Relaxed structures from a DFT study of Nb on Ru's site at the prismatic ⟨a⟩ edge dislocation in Ru (P63/mmc)

They can include metastable forms and reference structures, such as a clean host or a free molecule. Learned potentials proposed many of the starting structures, and made any amorphous part.

The defect in the dipole's cell (NbRu647), relaxed in PBEsol with the first 422 atoms held:
648
Lattice="36.5623 0 0 1.2785 27.9945 0 0 0 8.4954" pbc="T T T"
Ru 33.139 1.44 0.001
Ru 16.396 1.511 0.001
Ru 13.59 1.647 0.001
Ru 35.95 1.571 0.001
Ru 2.203 1.706 0.001
Ru 5.069 1.844 0.001
Ru 10.767 1.772 0.001
Ru 7.897 1.909 0.001
Ru 20.654 3.629 0.001
Ru 28.887 3.576 0.001
Ru 17.89 3.741 0.001
Ru 31.65 3.666 0.001
Ru 34.426 3.784 0.001
Ru 0.657 3.914 0.001
Ru 15.121 3.865 0.001
Ru 12.313 3.998 0.001
Ru 3.474 4.056 0.001
Ru 9.509 4.143 0.001
Ru 6.395 4.243 0.001
Ru 22.066 5.915 0.001
Ru 24.777 5.869 0.001
Ru 27.488 5.876 0.001
Ru 30.207 5.932 0.001
Ru 19.352 6 0.001
Ru 32.933 6.026 0.001
Ru 16.627 6.112 0.001
Ru 35.669 6.143 0.001
Ru 13.882 6.231 0.001
Ru 1.887 6.271 0.001
Ru 4.671 6.44 0
Ru 8.126 6.424 0.002
Ru 11.076 6.373 0.001
Ru 23.445 8.224 0.001
Ru 26.122 8.202 0.002
Ru 28.802 8.229 0.001
Ru 20.774 8.295 0.001
Ru 31.477 8.304 0.001
Ru 18.115 8.397 0.001
Ru 34.137 8.417 0.001
Ru 15.479 8.521 0.001
Ru 36.764 8.554 0.001
Ru 2.775 8.739 0.001
Ru 12.884 8.674 0.001
Ru 5.314 8.927 0
Ru 10.343 8.872 0.001
Ru 7.816 8.973 0
Ru 24.787 10.545 0.002
Ru 27.44 10.544 0.001
Ru 22.142 10.601 0.001
Ru 30.089 10.6 0.002
Ru 19.509 10.702 0.001
Ru 32.725 10.705 0.001
Ru 16.89 10.828 0.001
Ru 35.343 10.842 0.001
Ru 1.378 11.002 0.001
Ru 14.286 10.968 0.001
Ru 11.699 11.111 0
Ru 3.963 11.15 0
Ru 9.12 11.232 0
Ru 6.54 11.268 0
Ru 18.256 13.143 0.001
Ru 33.964 13.14 0.001
Ru 15.657 13.281 0.001
Ru 36.562 13.297 0.001
Ru 2.6 13.446 0.001
Ru 13.059 13.422 0.001
Ru 10.453 13.534 0
Ru 5.211 13.555 0
Ru 7.834 13.588 0
Ru 17.01 15.596 0.001
Ru 35.2 15.591 0.001
Ru 1.245 15.732 0.001
Ru 14.404 15.726 0.001
Ru 3.868 15.844 0.001
Ru 11.784 15.834 0.001
Ru 6.508 15.903 0
Ru 9.151 15.898 0
Ru 15.769 18.034 0.001
Ru 36.43 18.025 0.001
Ru 2.503 18.141 0.001
Ru 13.133 18.141 0.001
Ru 5.159 18.216 0.001
Ru 7.822 18.243 0
Ru 10.483 18.217 0.001
Ru 1.092 20.422 0.001
Ru 14.523 20.439 0.001
Ru 3.776 20.514 0.001
Ru 11.845 20.524 0.001
Ru 6.469 20.566 0.001
Ru 9.158 20.57 0.001
Ru 2.343 22.786 0.001
Ru 13.249 22.813 0.001
Ru 5.077 22.868 0.001
Ru 7.804 22.904 0.001
Ru 10.526 22.884 0.001
Ru 37.432 25.022 0.001
Ru 3.651 25.136 0.001
Ru 14.694 25.067 0.001
Ru 6.417 25.216 0.001
Ru 9.171 25.229 0.001
Ru 11.925 25.176 0.001
Ru 35.924 27.229 0.001
Ru 16.175 27.292 0.001
Ru 2.173 27.36 0.001
Ru 13.38 27.418 0.001
Ru 4.981 27.483 0.001
Ru 10.567 27.534 0.001
Ru 7.786 27.562 0.001
Ru 14.957 0.839 2.125
Ru 34.579 0.771 2.125
Ru 0.827 0.902 2.125
Ru 3.659 1.037 2.125
Ru 12.157 0.965 2.125
Ru 6.496 1.134 2.125
Ru 9.307 1.102 2.125
Ru 19.245 2.928 2.125
Ru 30.288 2.863 2.125
Ru 16.472 3.05 2.125
Ru 33.07 2.978 2.125
Ru 35.86 3.106 2.125
Ru 2.108 3.243 2.125
Ru 13.678 3.187 2.125
Ru 10.872 3.315 2.124
Ru 4.968 3.399 2.125
Ru 7.934 3.515 2.124
Ru 23.413 5.112 2.125
Ru 26.134 5.093 2.125
Ru 28.861 5.13 2.125
Ru 20.689 5.183 2.125
Ru 31.595 5.213 2.125
Ru 17.957 5.288 2.125
Ru 34.339 5.323 2.125
Ru 0.541 5.446 2.125
Ru 15.217 5.404 2.125
Ru 12.43 5.527 2.125
Ru 3.346 5.568 2.125
Ru 6.318 5.638 2.125
Ru 9.603 5.611 2.124
Ru 24.779 7.427 2.125
Ru 27.469 7.432 2.125
Ru 22.092 7.472 2.125
Ru 30.161 7.484 2.125
Ru 19.414 7.556 2.125
Ru 32.845 7.577 2.125
Ru 16.748 7.666 2.125
Ru 35.508 7.695 2.125
Ru 1.57 7.84 2.125
Ru 14.112 7.795 2.125
Ru 4.108 8.04 2.125
Ru 6.596 8.019 2.122
Ru 11.534 7.96 2.124
Ru 9.025 8.075 2.125
Ru 23.453 9.779 2.125
Ru 26.115 9.755 2.125
Ru 28.778 9.782 2.125
Ru 20.803 9.855 2.125
Ru 31.433 9.858 2.125
Ru 18.169 9.961 2.125
Ru 34.069 9.974 2.125
Ru 15.552 10.085 2.125
Ru 36.681 10.11 2.125
Ru 12.957 10.219 2.124
Ru 2.706 10.267 2.124
Ru 5.28 10.43 2.124
Ru 10.38 10.374 2.124
Ru 7.823 10.495 2.124
Ru 19.533 12.269 2.125
Ru 32.691 12.267 2.125
Ru 16.926 12.399 2.125
Ru 35.298 12.409 2.125
Ru 14.328 12.541 2.125
Ru 1.331 12.571 2.125
Ru 3.927 12.704 2.124
Ru 11.735 12.678 2.124
Ru 6.529 12.803 2.124
Ru 9.135 12.777 2.124
Ru 15.679 14.852 2.125
Ru 36.534 14.86 2.125
Ru 2.579 14.997 2.124
Ru 13.073 14.981 2.124
Ru 5.198 15.096 2.124
Ru 7.83 15.126 2.124
Ru 10.457 15.081 2.124
Ru 1.212 17.295 2.125
Ru 14.427 17.294 2.125
Ru 3.847 17.399 2.124
Ru 11.796 17.395 2.124
Ru 6.497 17.454 2.124
Ru 9.149 17.451 2.124
Ru 2.46 19.695 2.125
Ru 13.163 19.7 2.124
Ru 5.136 19.769 2.124
Ru 7.815 19.795 2.124
Ru 10.493 19.772 2.124
Ru 1.005 21.973 2.125
Ru 14.585 21.995 2.125
Ru 3.73 22.066 2.125
Ru 6.45 22.121 2.124
Ru 9.16 22.127 2.124
Ru 11.872 22.081 2.124
Ru 2.289 24.333 2.125
Ru 5.052 24.422 2.124
Ru 10.537 24.442 2.125
Ru 13.284 24.367 2.125
Ru 7.796 24.463 2.124
Ru 14.748 26.611 2.125
Ru 37.363 26.559 2.125
Ru 3.606 26.682 2.125
Ru 11.949 26.733 2.125
Ru 6.4 26.777 2.125
Ru 9.174 26.795 2.124
Ru 33.139 1.44 4.249
Ru 16.396 1.511 4.249
Ru 13.59 1.647 4.249
Ru 35.95 1.571 4.249
Ru 2.203 1.706 4.249
Ru 5.069 1.844 4.248
Ru 10.767 1.772 4.249
Ru 7.897 1.909 4.248
Ru 20.654 3.629 4.249
Ru 28.887 3.576 4.249
Ru 17.89 3.741 4.249
Ru 31.65 3.666 4.249
Ru 34.426 3.784 4.249
Ru 0.657 3.914 4.249
Ru 15.121 3.864 4.249
Ru 12.313 3.998 4.249
Ru 3.474 4.056 4.248
Ru 9.509 4.143 4.249
Ru 6.395 4.243 4.249
Ru 22.066 5.915 4.249
Ru 24.777 5.869 4.249
Ru 27.488 5.876 4.249
Ru 30.207 5.932 4.249
Ru 19.352 6 4.249
Ru 32.933 6.026 4.249
Ru 16.627 6.112 4.249
Ru 35.669 6.143 4.249
Ru 13.882 6.231 4.248
Ru 1.887 6.271 4.248
Ru 4.671 6.439 4.248
Ru 8.126 6.424 4.25
Ru 11.076 6.373 4.249
Ru 23.445 8.224 4.249
Ru 26.122 8.202 4.249
Ru 28.802 8.229 4.249
Ru 20.774 8.295 4.249
Ru 31.477 8.304 4.249
Ru 18.115 8.397 4.249
Ru 34.137 8.417 4.249
Ru 15.479 8.521 4.249
Ru 36.764 8.554 4.249
Ru 2.775 8.739 4.248
Ru 12.884 8.674 4.248
Ru 5.314 8.927 4.248
Ru 10.343 8.872 4.249
Ru 7.816 8.973 4.247
Ru 24.787 10.545 4.249
Ru 27.44 10.544 4.249
Ru 22.142 10.601 4.249
Ru 30.089 10.6 4.249
Ru 19.509 10.702 4.249
Ru 32.725 10.705 4.249
Ru 16.89 10.828 4.249
Ru 35.343 10.842 4.249
Ru 1.378 11.002 4.248
Ru 14.286 10.968 4.249
Ru 11.699 11.111 4.248
Ru 3.963 11.15 4.248
Ru 9.12 11.232 4.248
Ru 6.54 11.268 4.248
Ru 18.256 13.143 4.249
Ru 33.964 13.14 4.249
Ru 15.657 13.281 4.249
Ru 36.562 13.297 4.249
Ru 2.6 13.446 4.248
Ru 13.059 13.422 4.248
Ru 10.453 13.534 4.248
Ru 5.211 13.555 4.248
Ru 7.834 13.588 4.248
Ru 17.01 15.596 4.249
Ru 35.2 15.591 4.249
Ru 1.245 15.732 4.248
Ru 14.404 15.726 4.248
Ru 3.868 15.844 4.248
Ru 11.784 15.834 4.248
Ru 6.508 15.903 4.248
Ru 9.151 15.898 4.248
Ru 15.769 18.034 4.249
Ru 36.43 18.025 4.249
Ru 2.503 18.141 4.248
Ru 13.133 18.141 4.248
Ru 5.159 18.216 4.248
Ru 7.822 18.243 4.248
Ru 10.483 18.217 4.248
Ru 1.092 20.422 4.249
Ru 14.523 20.439 4.248
Ru 3.776 20.514 4.248
Ru 11.845 20.524 4.248
Ru 6.469 20.566 4.248
Ru 9.158 20.57 4.248
Ru 2.343 22.786 4.249
Ru 13.249 22.813 4.248
Ru 5.077 22.868 4.248
Ru 7.804 22.904 4.248
Ru 10.526 22.884 4.248
Ru 37.432 25.022 4.249
Ru 3.651 25.136 4.249
Ru 14.694 25.067 4.249
Ru 6.417 25.216 4.248
Ru 9.171 25.229 4.248
Ru 11.925 25.176 4.248
Ru 35.924 27.229 4.249
Ru 16.175 27.292 4.249
Ru 2.173 27.36 4.249
Ru 13.38 27.418 4.249
Ru 4.981 27.483 4.249
Ru 10.567 27.534 4.248
Ru 7.786 27.562 4.248
Ru 14.957 0.839 6.372
Ru 34.579 0.771 6.373
Ru 0.827 0.902 6.372
Ru 3.659 1.037 6.372
Ru 12.157 0.965 6.373
Ru 6.496 1.134 6.372
Ru 9.307 1.102 6.372
Ru 19.245 2.928 6.373
Ru 30.288 2.863 6.373
Ru 16.472 3.05 6.373
Ru 33.07 2.978 6.373
Ru 35.86 3.106 6.372
Ru 2.108 3.243 6.372
Ru 13.678 3.187 6.373
Ru 10.872 3.315 6.372
Ru 4.968 3.399 6.372
Ru 7.934 3.515 6.372
Ru 23.413 5.112 6.373
Ru 26.134 5.093 6.373
Ru 28.861 5.13 6.373
Ru 20.689 5.183 6.373
Ru 31.595 5.213 6.373
Ru 17.957 5.288 6.373
Ru 34.339 5.323 6.372
Ru 0.541 5.446 6.372
Ru 15.217 5.404 6.373
Ru 12.43 5.527 6.373
Ru 3.346 5.568 6.373
Ru 6.318 5.638 6.373
Ru 9.602 5.611 6.372
Ru 24.779 7.427 6.373
Ru 27.469 7.432 6.373
Ru 22.092 7.472 6.373
Ru 30.161 7.484 6.373
Ru 19.414 7.556 6.373
Ru 32.845 7.577 6.372
Ru 16.748 7.666 6.373
Ru 35.508 7.695 6.373
Ru 1.57 7.84 6.373
Ru 14.112 7.795 6.372
Ru 4.108 8.04 6.372
Ru 6.596 8.019 6.37
Ru 11.534 7.96 6.372
Ru 9.025 8.075 6.372
Ru 23.453 9.779 6.373
Ru 26.115 9.755 6.373
Ru 28.778 9.782 6.373
Ru 20.803 9.855 6.373
Ru 31.433 9.858 6.373
Ru 18.169 9.961 6.373
Ru 34.069 9.974 6.373
Ru 15.552 10.085 6.372
Ru 36.681 10.11 6.372
Ru 12.957 10.219 6.372
Ru 2.706 10.267 6.372
Ru 5.28 10.43 6.371
Ru 10.38 10.374 6.372
Ru 7.823 10.495 6.371
Ru 19.533 12.269 6.373
Ru 32.691 12.267 6.373
Ru 16.926 12.399 6.372
Ru 35.298 12.409 6.372
Ru 14.328 12.541 6.372
Ru 1.331 12.571 6.372
Ru 3.927 12.704 6.372
Ru 11.735 12.678 6.372
Ru 6.529 12.803 6.371
Ru 9.135 12.777 6.371
Ru 15.679 14.852 6.372
Ru 36.534 14.86 6.372
Ru 2.579 14.997 6.372
Ru 13.073 14.981 6.372
Ru 5.198 15.096 6.371
Ru 7.83 15.126 6.372
Ru 10.457 15.081 6.371
Ru 1.212 17.295 6.372
Ru 14.427 17.294 6.372
Ru 3.847 17.399 6.372
Ru 11.796 17.395 6.372
Ru 6.497 17.454 6.372
Ru 9.149 17.451 6.372
Ru 2.46 19.695 6.372
Ru 13.163 19.7 6.372
Ru 5.136 19.769 6.372
Ru 7.815 19.795 6.372
Ru 10.493 19.772 6.372
Ru 1.005 21.973 6.372
Ru 14.585 21.995 6.372
Ru 3.73 22.066 6.372
Ru 6.45 22.121 6.372
Ru 9.16 22.127 6.372
Ru 11.872 22.081 6.372
Ru 2.289 24.333 6.372
Ru 5.052 24.422 6.372
Ru 10.537 24.442 6.372
Ru 13.284 24.367 6.372
Ru 7.796 24.463 6.372
Ru 14.748 26.611 6.372
Ru 37.363 26.559 6.372
Ru 3.606 26.682 6.372
Ru 11.949 26.733 6.372
Ru 6.4 26.777 6.372
Ru 9.174 26.795 6.372
Ru 21.999 1.246 0.001
Ru 24.767 1.185 0.002
Ru 27.537 1.209 0.001
Ru 30.337 1.321 0.001
Ru 19.191 1.386 0.001
Ru 23.403 3.546 0.001
Ru 26.14 3.527 0.001
Ru 23.478 12.915 0.001
Ru 26.106 12.872 0.002
Ru 28.738 12.906 0.001
Ru 20.864 13.015 0.001
Ru 31.356 13.005 0.001
Ru 24.799 15.22 0.002
Ru 27.406 15.2 0.002
Ru 22.199 15.319 0.002
Ru 30.008 15.301 0.002
Ru 32.603 15.431 0.001
Ru 19.608 15.452 0.001
Ru 26.105 17.498 -0.001
Ru 31.229 17.738 0.001
Ru 20.972 17.771 0.001
Ru 18.381 17.907 0.001
Ru 33.817 17.888 0.001
Ru 24.901 19.927 0.04
Ru 22.388 20.039 0.001
Ru 27.318 19.971 0.016
Ru 19.813 20.2 0.004
Ru 32.37 20.167 0
Ru 17.183 20.327 0.001
Ru 34.996 20.302 0.001
Ru 24.217 22.333 0.017
Ru 27.829 22.289 0.023
Ru 30.657 22.434 0.001
Ru 21.46 22.47 0.003
Ru 18.696 22.591 0.002
Ru 33.434 22.555 0.002
Ru 15.973 22.708 0.001
Ru 36.172 22.677 0.001
Ru 29.036 24.624 0.012
Ru 23.026 24.686 0.005
Ru 20.243 24.812 0
Ru 31.86 24.764 0
Ru 17.456 24.949 0.002
Ru 34.658 24.9 0.002
Ru 24.649 26.85 0
Ru 21.768 27.03 0.003
Ru 30.305 26.968 0.007
Ru 33.124 27.103 0.001
Ru 18.974 27.161 0.002
Ru 23.384 0.436 2.125
Ru 26.147 0.412 2.125
Ru 28.965 0.518 2.125
Ru 20.558 0.576 2.125
Ru 31.769 0.643 2.125
Ru 17.763 0.706 2.125
Ru 22.018 2.809 2.125
Ru 24.769 2.757 2.125
Ru 27.519 2.773 2.125
Ru 24.786 12.099 2.125
Ru 27.43 12.096 2.125
Ru 22.152 12.162 2.125
Ru 30.068 12.157 2.125
Ru 26.102 14.413 2.126
Ru 28.726 14.447 2.126
Ru 23.481 14.461 2.125
Ru 20.875 14.571 2.125
Ru 31.335 14.556 2.125
Ru 18.278 14.713 2.125
Ru 33.935 14.705 2.125
Ru 27.394 16.734 2.126
Ru 24.81 16.765 2.125
Ru 22.233 16.884 2.125
Ru 29.969 16.858 2.126
Ru 19.645 17.022 2.125
Ru 32.558 16.996 2.125
Ru 17.044 17.165 2.125
Ru 35.156 17.157 2.125
Ru 26.12 19.022 2.126
Ru 23.58 19.121 2.125
Ru 28.62 19.078 2.126
Ru 21.043 19.322 2.126
Ru 31.157 19.278 2.125
Ru 33.736 19.446 2.125
Ru 18.449 19.47 2.125
Ru 15.819 19.596 2.125
Ru 36.363 19.58 2.125
Ru 29.417 21.53 2.125
Ru 22.765 21.599 2.125
Ru 25.758 21.578 2.122
Ru 32.099 21.738 2.125
Ru 20.025 21.767 2.125
Ru 17.294 21.88 2.125
Ru 34.855 21.852 2.125
Ru 27.628 23.728 2.125
Ru 24.385 23.84 2.124
Ru 21.602 24.001 2.124
Ru 30.498 23.954 2.125
Ru 18.801 24.133 2.125
Ru 33.31 24.09 2.125
Ru 36.083 24.216 2.125
Ru 16.042 24.255 2.125
Ru 26.054 26.016 2.126
Ru 23.167 26.219 2.125
Ru 28.88 26.154 2.125
Ru 31.761 26.298 2.125
Ru 20.338 26.351 2.125
Ru 34.561 26.434 2.125
Ru 17.537 26.488 2.125
Ru 21.999 1.246 4.249
Ru 24.767 1.185 4.249
Ru 27.537 1.209 4.249
Ru 30.337 1.321 4.249
Ru 19.191 1.386 4.25
Ru 23.403 3.546 4.249
Ru 26.141 3.527 4.249
Ru 23.478 12.915 4.25
Ru 26.106 12.872 4.249
Ru 20.864 13.015 4.25
Ru 31.356 13.005 4.25
Ru 24.799 15.22 4.249
Ru 27.406 15.2 4.25
Ru 22.199 15.319 4.249
Ru 30.008 15.301 4.25
Ru 32.603 15.431 4.249
Ru 19.608 15.452 4.249
Ru 31.23 17.738 4.249
Ru 20.973 17.771 4.25
Ru 18.381 17.907 4.25
Ru 33.816 17.888 4.249
Ru 24.901 19.929 4.211
Ru 27.319 19.971 4.238
Ru 19.813 20.2 4.247
Ru 32.37 20.166 4.25
Ru 17.183 20.327 4.249
Ru 34.996 20.302 4.249
Ru 24.219 22.333 4.234
Ru 27.828 22.288 4.226
Ru 30.657 22.434 4.249
Ru 21.461 22.47 4.246
Ru 18.696 22.591 4.248
Ru 33.434 22.555 4.249
Ru 15.973 22.708 4.248
Ru 36.172 22.677 4.249
Ru 29.036 24.624 4.238
Ru 23.025 24.686 4.245
Ru 20.244 24.812 4.249
Ru 31.861 24.763 4.25
Ru 17.456 24.949 4.248
Ru 34.658 24.9 4.248
Ru 21.768 27.03 4.247
Ru 30.305 26.968 4.243
Ru 33.124 27.103 4.249
Ru 18.974 27.16 4.248
Ru 28.738 12.906 4.25
Ru 26.105 17.498 4.253
Ru 23.55 17.622 4.253
Ru 28.651 17.583 4.253
Ru 22.388 20.038 4.25
Ru 29.826 19.967 4.253
Ru 26.048 24.356 4.28
Ru 27.437 26.829 4.252
Ru 24.649 26.85 4.25
Ru 23.386 0.435 6.373
Ru 26.146 0.414 6.373
Ru 28.966 0.515 6.373
Ru 20.559 0.572 6.373
Ru 31.769 0.644 6.373
Ru 17.763 0.706 6.372
Ru 22.017 2.81 6.373
Ru 24.768 2.757 6.373
Ru 27.521 2.774 6.373
Ru 24.786 12.1 6.373
Ru 27.429 12.097 6.373
Ru 22.152 12.162 6.373
Ru 30.068 12.156 6.373
Ru 26.101 14.412 6.373
Ru 23.483 14.464 6.373
Ru 28.723 14.452 6.373
Ru 20.876 14.574 6.373
Ru 31.334 14.558 6.373
Ru 18.279 14.713 6.373
Ru 33.934 14.705 6.373
Ru 27.391 16.738 6.373
Ru 24.809 16.762 6.373
Ru 22.233 16.89 6.373
Ru 29.968 16.862 6.373
Ru 19.644 17.021 6.373
Ru 32.558 16.997 6.373
Ru 17.044 17.165 6.373
Ru 35.156 17.157 6.373
Ru 23.593 19.144 6.373
Ru 26.099 19.054 6.373
Ru 28.603 19.1 6.373
Ru 21.044 19.322 6.373
Ru 31.154 19.276 6.373
Ru 33.735 19.446 6.373
Ru 18.451 19.472 6.373
Ru 15.819 19.596 6.372
Ru 36.363 19.58 6.373
Ru 29.41 21.542 6.373
Ru 22.724 21.589 6.372
Nb 25.969 21.712 6.375
Ru 32.106 21.738 6.373
Ru 20.023 21.769 6.373
Ru 17.293 21.88 6.373
Ru 34.854 21.853 6.373
Ru 24.342 23.825 6.372
Ru 27.729 23.756 6.372
Ru 21.606 24.002 6.373
Ru 30.489 23.958 6.373
Ru 18.796 24.133 6.372
Ru 33.316 24.09 6.373
Ru 36.082 24.216 6.373
Ru 16.044 24.255 6.372
Ru 26.049 26.02 6.373
Ru 23.158 26.222 6.372
Ru 28.908 26.169 6.373
Ru 31.758 26.301 6.373
Ru 20.335 26.353 6.372
Ru 34.563 26.434 6.373
Ru 17.537 26.488 6.372
Ru 23.55 17.623 8.493
Ru 28.651 17.583 8.494
Ru 29.826 19.967 8.493
Ru 26.046 24.356 8.467
Ru 27.437 26.829 8.494
